Relaxed structures from a DFT study of the aqueous cleavage of the Si-N bond of Si(OSiH3)2(OH)-NHSiH3 (a cluster model of silicon oxynitride) by water; 3 further explicit waters

They can include metastable forms and fragments. Learned potentials proposed many of the starting structures.

The reactants' complex (19 H, 1 N, 7 O and 4 Si atoms, singlet), relaxed in B3LYP-D4 in a continuum of water:
31
pbc="F F F"
O -0.235 -1.619 -0.777
Si 0.259 -0.811 0.557
O -0.357 -1.473 1.913
Si 0.01 -2.092 3.396
O 1.882 -0.996 0.564
Si 3.273 -0.122 0.695
N -0.216 0.822 0.559
Si -1.146 1.67 1.745
O 0.339 1.805 -2.265
O -2.385 1.573 -2.126
O 1.18 -0.7 -2.996
O -2.699 -1.07 -1.573
H -3.338 -1.143 -0.848
H 0.188 -3.56 3.293
H -1.114 -1.788 4.31
H 1.258 -1.476 3.908
H 4.406 -1.074 0.652
H 3.292 0.623 1.977
H 3.379 0.837 -0.431
H -0.021 1.338 -0.306
H -0.598 1.437 3.106
H -1.083 3.118 1.429
H -2.575 1.258 1.771
H 0.741 2.512 -2.792
H -1.182 -1.461 -1.066
H 0.722 0.958 -2.606
H -1.411 1.702 -2.243
H 2.125 -0.865 -2.856
H -2.781 1.839 -2.969
H -2.644 -0.099 -1.776
H 0.73 -1.147 -2.244

The products' complex (19 H, 1 N, 7 O and 4 Si atoms, singlet), relaxed in B3LYP-D4 in a continuum of water:
31
pbc="F F F"
O 0.326 -0.192 -1.362
Si -0.845 0.78 -0.779
O -1.646 1.43 -2.03
Si -2.935 1.409 -3.051
O -1.854 -0.131 0.126
Si -2.934 -0.136 1.371
N 1.364 -2.068 0.265
Si 0.328 -2.587 1.574
O 1.399 1.386 2.07
O 2.844 0.874 -1.795
O 3.455 0.152 0.774
O -0.259 2.03 0.082
H 0.679 -0.93 -0.753
H -3.361 2.806 -3.295
H -4.05 0.642 -2.444
H -2.538 0.778 -4.332
H -2.375 0.595 2.533
H -3.198 -1.544 1.742
H -4.196 0.514 0.94
H 2.2 -1.546 0.555
H -0.875 -3.216 0.983
H 0.971 -3.565 2.493
H -0.045 -1.386 2.356
H 0.967 0.719 2.626
H 1.666 -2.817 -0.362
H 1.911 0.561 -1.739
H 2.781 1.835 -1.909
H 4.352 0.417 1.028
H 3.34 0.457 -0.161
H 0.361 1.812 0.835
H 2.171 0.92 1.657

An intermediate (19 H, 1 N, 7 O and 4 Si atoms, singlet), relaxed in B3LYP-D4 in a continuum of water:
31
pbc="F F F"
O 0.267 -1.316 -0.859
Si 0.037 -0.129 0.291
O 1.689 -0.083 0.745
Si 3.095 -0.774 0.291
O -0.54 -0.625 1.767
Si 0.213 -0.974 3.187
N 0.008 1.554 -0.143
Si 1.274 2.663 0.303
O 0.096 1.458 -3.056
O -2.322 0.189 -2.833
O -3.22 -2.295 0.7
O -1.923 -0.122 -0.212
H -2.413 -0.929 0.103
H 4.181 -0.193 1.121
H 3.404 -0.51 -1.139
H 3.078 -2.245 0.502
H 1.2 -2.07 3.032
H -0.841 -1.414 4.133
H 0.894 0.218 3.749
H -0.911 1.983 -0.246
H 0.784 4.018 -0.066
H 1.593 2.677 1.752
H 2.525 2.41 -0.453
H 0.805 0.867 -3.355
H -0.509 -1.614 -1.351
H -1.479 0.663 -3.049
H -3.032 0.802 -3.078
H -3.323 -2.988 0.028
H 0.184 1.482 -2.074
H -2.141 0 -1.181
H -2.674 -2.703 1.39

An intermediate (19 H, 1 N, 7 O and 4 Si atoms, singlet), relaxed in B3LYP-D4 in a continuum of water:
31
pbc="F F F"
O 0.358 -1.352 -0.819
Si -0.171 -0.645 0.638
O 1.489 -0.584 1.211
Si 2.951 -1.208 0.887
O -1.857 -0.667 0.027
Si -3.226 -1.288 0.675
N -0.226 1.129 0.772
Si 0.926 1.981 1.776
O 0.008 1.958 -1.756
O -2.22 0.795 -2.224
O 1.701 0.224 -2.581
O -0.652 -1.627 1.919
H 0.072 -1.826 2.53
H 3.881 -0.838 1.987
H 3.522 -0.684 -0.384
H 2.919 -2.694 0.791
H -3.192 -2.77 0.787
H -4.344 -0.931 -0.24
H -3.537 -0.72 2.013
H -1.177 1.499 0.841
H 0.375 3.357 1.933
H 1.097 1.428 3.141
H 2.247 2.114 1.12
H -0.01 1.694 -0.748
H -0.382 -1.616 -1.385
H 0.744 1.366 -2.161
H -2.226 0.202 -2.991
H 2.616 0.381 -2.299
H -0.883 1.567 -2.091
H -2.142 0.203 -1.427
H 1.34 -0.447 -1.945

An intermediate (19 H, 1 N, 7 O and 4 Si atoms, singlet), relaxed in B3LYP-D4 in a continuum of water:
31
pbc="F F F"
O 1.086 0.88 -0.767
Si 0.459 0.188 0.632
O 1.273 1.276 1.687
Si 0.828 2.347 2.833
O 1.209 -1.169 1.256
Si 2.369 -1.366 2.409
N -0.362 -1.177 -0.677
Si 0.806 -2.364 -1.351
O -2.723 0.281 -2.791
O -1.053 0.604 1.147
O -3.313 -0.167 -0.163
O -0.233 1.348 -3.124
H -1.087 -1.687 -0.159
H 0.052 1.708 3.929
H 0.011 3.456 2.272
H 2.062 2.931 3.419
H 2.623 -2.824 2.505
H 1.92 -0.872 3.733
H 3.633 -0.686 2.033
H -0.872 -0.69 -1.422
H 2.138 -1.748 -1.479
H 0.827 -3.542 -0.463
H 0.314 -2.758 -2.693
H -2.737 -0.521 -3.335
H 1.656 1.64 -0.575
H -1.83 0.683 -2.943
H -1.864 0.289 0.679
H -4.056 0.407 0.073
H -3.142 0.007 -1.124
H 0.261 1.22 -2.278
H -0.255 2.307 -3.263
